Relaxed surfaces of HfSr2S4 (P21/c)

Miller indices refer to the conventional cell with roughly a = 8.2 Å, b = 6.7 Å, c = 7.0 Å, beta = 115.2°. A slab's termination, or an adsorbate's site, needn't be the most stable one. Unless it was free, the lattice is the bulk crystal's, which may come from another functional.

A (100) slab (4 Hf, 16 S and 8 Sr atoms), relaxed in r2SCAN+rVV10:
28
Lattice="6.8096 0 0 0 6.9953 0 0 0 27.9684" pbc="T T F"
S 2.973 0.375 7.678
S 0.432 3.873 7.678
Sr 3.276 3.284 8.063
Sr 0.129 6.781 8.063
S 5.466 1.64 9.798
S 4.749 5.137 9.798
Hf 3.402 0.231 10.145
Hf 0.003 3.729 10.145
S 2.06 2.353 10.586
S 1.344 5.851 10.586
Sr 6.755 0.698 12.435
Sr 3.459 4.195 12.435
S 3.845 0.183 12.667
S 6.369 3.681 12.667
S 0.441 0.651 15.301
S 2.964 4.148 15.301
Sr 3.35 0.136 15.533
Sr 0.054 3.634 15.533
S 4.749 1.978 17.382
S 5.465 5.476 17.382
Hf 6.807 0.602 17.823
Hf 3.408 4.1 17.823
S 1.344 2.691 18.171
S 2.061 6.189 18.171
Sr 3.534 1.047 19.906
Sr 6.681 4.545 19.906
S 6.377 0.459 20.29
S 3.837 3.956 20.29

A (011) slab (6 Hf, 24 S and 12 Sr atoms), relaxed in r2SCAN+rVV10 with the first 16 atoms held:
42
Lattice="8.2344 0 0 2.7353 9.3714 0 0 0 29.2365" pbc="T T F"
S 5.967 0.957 12.18
S 7.766 4.516 12.378
Sr 8.739 1.836 13.158
Sr 10.107 6.595 13.227
S 4.539 5.509 13.661
S 7.335 7.621 14.051
S 3.171 1.464 14.267
Hf 5.499 0.525 14.618
Hf 6.867 5.211 14.618
S 10.562 8.957 14.97
S 6.399 2.8 15.186
S 9.195 4.912 15.575
Sr 3.627 3.826 16.009
Sr 4.994 8.585 16.078
S 5.967 5.905 16.858
S 5.031 0.093 17.057
S 10.521 9.187 7.612
Sr 1.674 1.653 8.604
Sr 3.318 6.94 9.035
S 4.371 0.896 9.173
S 7.306 2.861 9.311
Hf 6.709 0.432 9.678
S 5.935 6.022 9.668
S 2.283 4.293 9.758
Hf 8.13 5.04 10.096
S 9.036 7.346 10.457
S 3.628 9.341 10.895
Sr 4.889 3.532 11.14
Sr 6.37 8.473 11.407
Sr 7.364 1.948 17.83
Sr 8.844 6.889 18.097
S 1.871 1.08 18.342
S 4.697 3.076 18.78
Hf 5.603 5.381 19.141
S 3.216 6.129 19.478
Hf 4.289 0.618 19.558
S 7.799 4.399 19.568
S 6.427 7.56 19.926
S 6.627 0.153 20.063
Sr 2.181 3.481 20.202
Sr 3.825 8.768 20.632
S 3.212 1.234 21.625

A (10-2) slab (6 Hf, 24 S and 12 Sr atoms), relaxed in r2SCAN+rVV10 with the first 14 atoms held:
42
Lattice="6.8096 0 0 0 15.1677 0 0 0 25.238" pbc="T T F"
S 2.043 6.873 11.195
S 1.362 14.457 11.195
Sr 0.05 1.845 12.275
Sr 3.355 9.429 12.275
S 6.369 4.709 12.446
S 3.846 12.293 12.446
Hf 0 7.199 12.619
Hf 3.405 14.783 12.619
S 2.964 2.106 12.792
S 0.441 9.69 12.792
Sr 3.455 4.97 12.963
Sr 6.759 12.554 12.963
S 4.766 7.526 14.043
S 5.448 15.109 14.043
S 1.15 7.323 7.787
S 2.255 14.907 7.787
S 3.83 4.947 8.776
S 6.385 12.53 8.776
Hf 3.115 7.27 9.098
Hf 0.29 14.854 9.098
Sr 3.223 2.099 9.296
S 0.209 2.233 9.31
Sr 0.182 9.683 9.296
S 3.196 9.816 9.31
Sr 6.693 5.176 9.4
Sr 3.521 12.76 9.4
S 4.822 0.02 10.578
S 5.392 7.604 10.578
S 1.418 6.795 14.66
S 1.987 14.379 14.66
Sr 3.289 1.639 15.838
Sr 0.116 9.222 15.838
S 3.614 4.582 15.928
Sr 6.628 4.716 15.942
S 6.601 12.166 15.928
Sr 3.586 12.3 15.942
Hf 3.695 7.129 16.14
Hf 6.52 14.713 16.14
S 0.425 1.868 16.462
S 2.98 9.452 16.462
S 5.66 7.075 17.451
S 4.555 14.659 17.451
